Relaxed structures: Fm-3m NiSi2(111) on I4/mmm TaNi2(110)

4 cells of NiSi2(111) on 3 of TaNi2(110), with [1-10] along [3-3-1]; the film is strained by +2.7% and +1.0% in the plane and −1.0% along its normal. The learned potential PET-MAD placed the film on the substrate, for up to three pairs of terminations. DFT then relaxed up to 6 Å on each side of the interface, with the rest of the substrate held and the rest of the film rigid, and the same atoms of each slab alone.

The interface (52 Ni, 32 Si and 18 Ta atoms), relaxed in r2SCAN+rVV10:
102
Lattice="-6.65 -3.9033 0 6.65 -3.9033 0 0 0 38.4" pbc="T T F"
Ta -4.435 -3.903 7.43
Ta -0.002 -3.903 7.43
Ta 4.431 -3.903 7.43
Ni 0 -6.529 7.494
Ni -2.217 -5.184 7.495
Ni 2.216 -5.184 7.495
Ni -2.217 -2.626 7.494
Ni 2.216 -2.626 7.494
Ni -0.001 -1.281 7.495
Ni -4.446 -5.185 9.594
Ni -0.013 -5.185 9.594
Ni 4.421 -5.185 9.594
Ta -2.224 -3.903 9.616
Ta 2.209 -3.903 9.616
Ta 6.643 -3.903 9.616
Ni -4.445 -2.623 9.598
Ni -0.012 -2.623 9.598
Ni 4.421 -2.623 9.598
Ni 0 -6.506 11.821
Ni -2.217 -5.204 11.821
Ni 2.217 -5.204 11.821
Ta -4.433 -3.903 11.821
Ta 0 -3.903 11.821
Ta 4.433 -3.903 11.821
Ni -2.217 -2.602 11.821
Ni 2.217 -2.602 11.821
Ni 0 -1.301 11.821
Ni 2.17 -6.513 13.984
Ni -0.038 -5.209 13.982
Ta 2.219 -3.904 14.004
Ta 6.615 -3.903 14.025
Ni -0.038 -2.598 13.981
Ni 2.17 -1.293 13.984
Ta -2.25 -3.904 14.088
Ni -2.248 -6.485 14.162
Ni -2.248 -1.322 14.162
Ni 2.285 -5.216 16.135
Ta -0.048 -3.904 16.143
Ni 2.286 -2.591 16.134
Ni 0.052 -6.515 16.206
Ta -4.375 -3.903 16.228
Ni 0.052 -1.293 16.205
Ta 4.482 -3.904 16.372
Ni -2.188 -5.203 16.565
Ni -2.189 -2.605 16.566
Ta 2.058 -3.902 18.229
Ni -4.354 -5.213 18.323
Ni -0.04 -5.243 18.304
Ni -4.355 -2.595 18.323
Ni -0.041 -2.565 18.303
Ta -6.605 -3.904 18.479
Ni 4.34 -5.163 18.718
Ni 4.34 -2.645 18.716
Ta -2.123 -3.905 18.865
Si -4.351 -3.906 20.282
Si -0.696 -5.925 20.363
Si -0.694 -1.887 20.363
Si 2.917 -3.91 20.5
Ni 0.493 -3.906 20.992
Ni -2.935 -5.716 21.121
Ni -2.933 -2.1 21.122
Ni -6.363 -3.905 21.292
Si -1.723 -3.908 21.837
Si 1.488 -5.87 21.85
Si 4.788 -3.907 21.939
Si 1.486 -1.942 21.85
Si 0.438 -3.908 23.342
Si -2.935 -5.828 23.417
Si -2.934 -1.988 23.418
Si -6.263 -3.908 23.521
Ni 1.493 -5.848 24.2
Ni -1.785 -3.909 24.181
Ni 4.772 -3.908 24.216
Ni 1.492 -1.968 24.2
Si -0.736 -5.863 24.942
Si -4.041 -3.908 24.926
Si -0.737 -1.953 24.942
Si 2.568 -3.908 24.961
Si 1.476 -5.859 26.528
Si -1.85 -3.908 26.528
Si 4.8 -3.908 26.528
Si 1.476 -1.956 26.528
Ni -0.752 -5.859 27.25
Ni -4.077 -3.907 27.25
Ni 2.573 -3.907 27.25
Ni -0.752 -1.955 27.25
Si -2.977 -5.857 28.015
Si -6.302 -3.905 28.015
Si 0.348 -3.905 28.015
Si -2.977 -1.954 28.015
Si -0.743 -5.863 29.612
Si -4.068 -3.911 29.612
Si 2.582 -3.911 29.612
Si -0.743 -1.959 29.612
Ni -2.97 -5.863 30.298
Ni -6.295 -3.911 30.298
Ni 0.355 -3.911 30.298
Ni -2.97 -1.96 30.298
Si 1.454 -5.86 31.035
Si -1.871 -3.908 31.035
Si 4.779 -3.908 31.035
Si 1.454 -1.957 31.035

The strained slab of Fm-3m NiSi2(111) alone (16 Ni and 32 Si atoms), relaxed in r2SCAN+rVV10:
48
Lattice="-6.65 -3.9033 0 6.65 -3.9033 0 0 0 24" pbc="T T F"
Si -0.688 -5.863 6.737
Si -4.013 -3.911 6.737
Si 2.637 -3.911 6.737
Si -0.688 -1.959 6.737
Ni -2.911 -5.863 7.432
Ni -6.236 -3.911 7.432
Ni 0.413 -3.911 7.432
Ni -2.911 -1.959 7.432
Si 1.512 -5.863 8.101
Si -1.813 -3.911 8.101
Si 4.837 -3.911 8.101
Si 1.512 -1.959 8.101
Si -2.913 -5.863 9.706
Si -6.238 -3.912 9.706
Si 0.411 -3.912 9.706
Si -2.913 -1.96 9.706
Ni 1.509 -5.864 10.459
Ni -1.816 -3.912 10.459
Ni 4.833 -3.912 10.459
Ni 1.509 -1.96 10.459
Si -0.72 -5.864 11.213
Si -4.045 -3.912 11.213
Si 2.605 -3.912 11.213
Si -0.72 -1.96 11.213
Si 1.502 -5.865 12.794
Si -1.823 -3.913 12.794
Si 4.827 -3.913 12.794
Si 1.502 -1.962 12.794
Ni -0.725 -5.864 13.516
Ni -4.05 -3.913 13.516
Ni 2.6 -3.912 13.516
Ni -0.725 -1.961 13.516
Si -2.95 -5.862 14.282
Si -6.275 -3.911 14.282
Si 0.375 -3.911 14.282
Si -2.95 -1.959 14.282
Si -0.716 -5.868 15.878
Si -4.041 -3.917 15.878
Si 2.609 -3.917 15.878
Si -0.716 -1.965 15.878
Ni -2.943 -5.869 16.565
Ni -6.268 -3.917 16.565
Ni 0.382 -3.917 16.565
Ni -2.943 -1.965 16.565
Si 1.481 -5.865 17.302
Si -1.844 -3.914 17.302
Si 4.806 -3.914 17.302
Si 1.481 -1.962 17.302
